Relaxed structures: P63/mmc C(0001) on Pbcn AlTaO4(010)

4 cells of C(0001) on 1 of AlTaO4(010), with [1-100] along [100]; the film is strained by +4.9% and −3.3% in the plane and +0.2% along its normal. The learned potential PET-MAD placed the film on the substrate, for up to three pairs of terminations. DFT then relaxed up to 6 Å on each side of the interface, with the rest of the substrate held and the rest of the film rigid, and the same atoms of each slab alone.

The interface (8 Al, 32 C, 32 O and 8 Ta atoms), relaxed in r2SCAN+rVV10:
80
Lattice="4.4625 0 0 0 4.7488 0 0 0 48" pbc="T T F"
O 3.284 2.503 6.597
O 1.181 4.622 6.596
Al 0 1.188 6.958
Ta 2.231 3.562 7.778
O 3.498 0.291 8.138
O 0.965 2.085 8.137
O 3.224 2.721 9.516
O 1.238 4.404 9.517
Ta 4.462 1.187 9.818
Al 2.231 3.561 10.884
O 3.275 0.355 11.024
O 1.19 2.018 11.023
O 3.27 2.737 12.302
O 1.193 4.386 12.302
Al 2.231 1.187 12.389
Ta 0 3.562 13.553
O 3.242 0.387 13.767
O 1.221 1.987 13.767
O 3.452 2.762 15.18
O 1.01 4.362 15.18
Ta 2.231 1.187 15.394
O 3.424 0.363 16.646
O 1.039 2.011 16.646
Al 0 3.562 16.558
O 3.424 2.737 17.931
O 1.039 4.386 17.931
Al 0 1.187 18.019
Ta 2.231 3.562 19.183
O 3.452 0.387 19.396
O 1.01 1.987 19.396
O 3.242 2.762 20.81
O 1.221 4.362 20.81
Ta 0 1.187 21.024
Al 2.231 3.562 22.188
O 3.27 0.363 22.275
O 1.193 2.011 22.275
O 3.271 2.73 23.548
O 1.188 4.393 23.548
Al 2.229 1.188 23.691
Ta 4.46 3.563 24.761
O 3.22 0.351 25.056
O 1.234 2.022 25.055
O 3.496 2.67 26.43
O 0.955 4.453 26.431
Ta 2.225 1.189 26.785
Al 4.455 3.562 27.626
O 3.275 0.131 27.964
O 1.173 2.244 27.966
C 2.462 0.505 30.908
C 3.937 0.506 30.91
C 0.231 1.689 30.909
C 1.706 1.69 30.909
C 2.461 2.877 30.895
C 3.936 2.876 30.887
C 0.232 4.067 30.888
C 1.708 4.066 30.894
C 1.031 0.55 34.308
C 2.506 0.55 34.308
C 0.275 1.737 34.308
C 3.262 1.737 34.308
C 1.031 2.925 34.308
C 2.506 2.925 34.308
C 0.275 4.112 34.308
C 3.262 4.112 34.307
C 1.095 0.567 37.689
C 4.08 0.567 37.689
C 1.849 1.754 37.689
C 3.327 1.754 37.689
C 1.095 2.941 37.689
C 4.08 2.941 37.689
C 1.849 4.128 37.689
C 3.327 4.128 37.689
C 0.965 0.557 41.266
C 2.442 0.557 41.266
C 0.211 1.745 41.266
C 3.196 1.745 41.266
C 0.965 2.932 41.266
C 2.442 2.932 41.266
C 0.211 4.119 41.266
C 3.196 4.119 41.266

The slab of Pbcn AlTaO4(010) alone (8 Al, 32 O and 8 Ta atoms), relaxed in r2SCAN+rVV10:
48
Lattice="4.4625 0 0 0 4.7488 0 0 0 34.56" pbc="T T F"
O 3.284 2.503 6.588
O 1.181 4.622 6.587
Al 0 1.188 6.949
Ta 2.231 3.562 7.77
O 3.498 0.291 8.13
O 0.965 2.085 8.129
O 3.224 2.721 9.508
O 1.238 4.404 9.508
Ta 4.462 1.187 9.809
Al 2.231 3.561 10.876
O 3.275 0.355 11.016
O 1.19 2.018 11.014
O 3.27 2.737 12.294
O 1.193 4.386 12.294
Al 2.231 1.187 12.381
Ta 0 3.562 13.545
O 3.242 0.387 13.759
O 1.221 1.987 13.759
O 3.452 2.762 15.172
O 1.01 4.362 15.172
Ta 2.231 1.187 15.386
Al 0 3.562 16.55
O 3.424 0.363 16.637
O 1.039 2.011 16.637
O 3.424 2.737 17.923
O 1.039 4.386 17.923
Al 0 1.187 18.011
Ta 2.231 3.562 19.174
O 3.452 0.387 19.388
O 1.01 1.987 19.388
O 3.242 2.762 20.802
O 1.221 4.362 20.802
Ta 0 1.187 21.016
Al 2.231 3.562 22.179
O 3.27 0.363 22.267
O 1.193 2.011 22.267
O 3.272 2.728 23.538
O 1.189 4.394 23.538
Al 2.23 1.186 23.687
Ta 4.461 3.561 24.749
O 3.223 0.349 25.05
O 1.238 2.024 25.05
O 3.499 2.666 26.418
O 0.962 4.456 26.418
Ta 2.23 1.187 26.789
Al 4.462 3.561 27.604
O 3.284 0.125 27.965
O 1.177 2.248 27.965

The strained slab of P63/mmc C(0001) alone (32 C atoms), relaxed in r2SCAN+rVV10:
32
Lattice="4.4625 0 0 0 4.7488 0 0 0 24" pbc="T T F"
C 2.351 0.549 6.793
C 3.826 0.549 6.792
C 0.119 1.737 6.792
C 1.595 1.737 6.792
C 2.351 2.924 6.792
C 3.826 2.924 6.793
C 0.119 4.111 6.792
C 1.595 4.111 6.793
C 0.992 0.579 10.264
C 2.468 0.579 10.263
C 0.236 1.766 10.264
C 3.224 1.766 10.263
C 0.992 2.953 10.264
C 2.468 2.953 10.264
C 0.236 4.14 10.264
C 3.223 4.14 10.264
C 1.098 0.591 13.735
C 4.083 0.591 13.734
C 1.852 1.778 13.734
C 3.329 1.778 13.735
C 1.098 2.965 13.735
C 4.083 2.965 13.734
C 1.852 4.152 13.734
C 3.329 4.152 13.735
C 0.968 0.581 17.312
C 2.445 0.581 17.312
C 0.214 1.768 17.312
C 3.199 1.768 17.312
C 0.968 2.955 17.312
C 2.445 2.956 17.312
C 0.214 4.143 17.312
C 3.199 4.143 17.312
